Relaxed structures: Ga2STe2

Biaxial strain was applied to Ga2STe2 in the (100) plane. Positive strain is tensile. Indices refer to the conventional cell of the ordered crystal (Imm2). The atoms and the rest of the lattice relaxed, so that the only stress is the imposed one.

Ga2STe2 (Imm2), -1.5% biaxial strain in the (100) plane, relaxed in HSE06 (VASP) (doubtful: two programs disagree under PBEsol):
{"group": "Imm2", "cell": {"a": 4.154, "b": 11.817, "c": 5.828}, "sites": [["Ga", "4d", 0, 0.1511, 0.0022], ["S", "2a", 0, 0, 0.7756], ["Te", "4d", 0, 0.3467, 0.7885]]}

Ga2STe2 (Imm2), -1.5% biaxial strain in the (100) plane, relaxed in PBEsol (GPAW) (doubtful: two programs disagree under PBEsol):
{"group": "Imm2", "cell": {"a": 4.126, "b": 11.738, "c": 5.623}, "sites": [["Ga", "4d", 0, 0.1507, 0.999], ["S", "2a", 0, 0, 0.246], ["Te", "4d", 0, 0.3523, 0.1995]]}

Ga2STe2 (Imm2), -1.5% biaxial strain in the (100) plane, relaxed in r2SCAN (VASP) (doubtful: two programs disagree under PBEsol):
{"group": "Imm2", "cell": {"a": 4.153, "b": 11.836, "c": 5.783}, "sites": [["Ga", "4d", 0, 0.1508, 0.9984], ["S", "2a", 0, 0, 0.2275], ["Te", "4d", 0, 0.3471, 0.2093]]}

Ga2STe2 (Imm2), -0.75% biaxial strain in the (100) plane, relaxed in HSE06 (VASP) (doubtful: two programs disagree under PBEsol):
{"group": "Imm2", "cell": {"a": 4.146, "b": 11.907, "c": 5.872}, "sites": [["Ga", "4d", 0, 0.1511, 0.0018], ["S", "2a", 0, 0, 0.7793], ["Te", "4d", 0, 0.3454, 0.7871]]}

Ga2STe2 (Imm2), -0.75% biaxial strain in the (100) plane, relaxed in PBEsol (GPAW) (doubtful: two programs disagree under PBEsol):
{"group": "Imm2", "cell": {"a": 4.116, "b": 11.827, "c": 5.666}, "sites": [["Ga", "4d", 0, 0.1508, 0.9995], ["S", "2a", 0, 0, 0.2423], ["Te", "4d", 0, 0.3512, 0.2009]]}

Ga2STe2 (Imm2), -0.75% biaxial strain in the (100) plane, relaxed in r2SCAN (VASP) (doubtful: two programs disagree under PBEsol):
{"group": "Imm2", "cell": {"a": 4.145, "b": 11.926, "c": 5.827}, "sites": [["Ga", "4d", 0, 0.1508, 0.0012], ["S", "2a", 0, 0, 0.776], ["Te", "4d", 0, 0.346, 0.7893]]}

Ga2STe2 (Imm2), +0.75% biaxial strain in the (100) plane, relaxed in HSE06 (VASP) (doubtful: two programs disagree under PBEsol):
{"group": "Imm2", "cell": {"a": 4.134, "b": 12.087, "c": 5.961}, "sites": [["Ga", "4d", 0, 0.1511, 0.0013], ["S", "2a", 0, 0, 0.7867], ["Te", "4d", 0, 0.3427, 0.7839]]}

Ga2STe2 (Imm2), +0.75% biaxial strain in the (100) plane, relaxed in PBEsol (GPAW) (doubtful: two programs disagree under PBEsol):
{"group": "Imm2", "cell": {"a": 4.099, "b": 12.006, "c": 5.751}, "sites": [["Ga", "4d", 0, 0.1508, 0.9998], ["S", "2a", 0, 0, 0.7653], ["Te", "4d", 0, 0.3486, 0.7961]]}

Ga2STe2 (Imm2), +0.75% biaxial strain in the (100) plane, relaxed in r2SCAN (VASP) (doubtful: two programs disagree under PBEsol):
{"group": "Imm2", "cell": {"a": 4.13, "b": 12.106, "c": 5.915}, "sites": [["Ga", "4d", 0, 0.1508, 0.9995], ["S", "2a", 0, 0, 0.2168], ["Te", "4d", 0, 0.3434, 0.2136]]}

Ga2STe2 (Imm2), +1.5% biaxial strain in the (100) plane, relaxed in HSE06 (VASP) (doubtful: two programs disagree under PBEsol):
{"group": "Imm2", "cell": {"a": 4.129, "b": 12.177, "c": 6.005}, "sites": [["Ga", "4d", 0, 0.151, 0.9988], ["S", "2a", 0, 0, 0.2096], ["Te", "4d", 0, 0.3412, 0.2178]]}

Ga2STe2 (Imm2), +1.5% biaxial strain in the (100) plane, relaxed in PBEsol (GPAW) (doubtful: two programs disagree under PBEsol):
{"group": "Imm2", "cell": {"a": 4.092, "b": 12.095, "c": 5.794}, "sites": [["Ga", "4d", 0, 0.1508, 0.0005], ["S", "2a", 0, 0, 0.2309], ["Te", "4d", 0, 0.3472, 0.2056]]}

Ga2STe2 (Imm2), +1.5% biaxial strain in the (100) plane, relaxed in r2SCAN (VASP) (doubtful: two programs disagree under PBEsol):
{"group": "Imm2", "cell": {"a": 4.123, "b": 12.196, "c": 5.959}, "sites": [["Ga", "4d", 0, 0.1507, 0.9997], ["S", "2a", 0, 0, 0.2133], ["Te", "4d", 0, 0.3421, 0.2151]]}

Ga2STe2 (Imm2), +1.5% biaxial strain in the (100) plane, other dimensions held, relaxed in HSE06 (VASP) (doubtful: two programs disagree under PBEsol):
{"group": "Imm2", "cell": {"a": 4.139, "b": 12.177, "c": 6.005}, "sites": [["Ga", "4d", 0, 0.1511, 0.9987], ["S", "2a", 0, 0, 0.2092], ["Te", "4d", 0, 0.3411, 0.2183]]}

Ga2STe2 (Imm2), +1.5% biaxial strain in the (100) plane, other dimensions held, relaxed in PBEsol (GPAW) (doubtful: two programs disagree under PBEsol):
{"group": "Imm2", "cell": {"a": 4.106, "b": 12.095, "c": 5.794}, "sites": [["Ga", "4d", 0, 0.1509, 0.0002], ["S", "2a", 0, 0, 0.2304], ["Te", "4d", 0, 0.3471, 0.2061]]}

Ga2STe2 (Imm2), +1.5% biaxial strain in the (100) plane, other dimensions held, relaxed in r2SCAN (VASP) (doubtful: two programs disagree under PBEsol):
{"group": "Imm2", "cell": {"a": 4.137, "b": 12.196, "c": 5.959}, "sites": [["Ga", "4d", 0, 0.1508, 0.9995], ["S", "2a", 0, 0, 0.2128], ["Te", "4d", 0, 0.342, 0.2156]]}
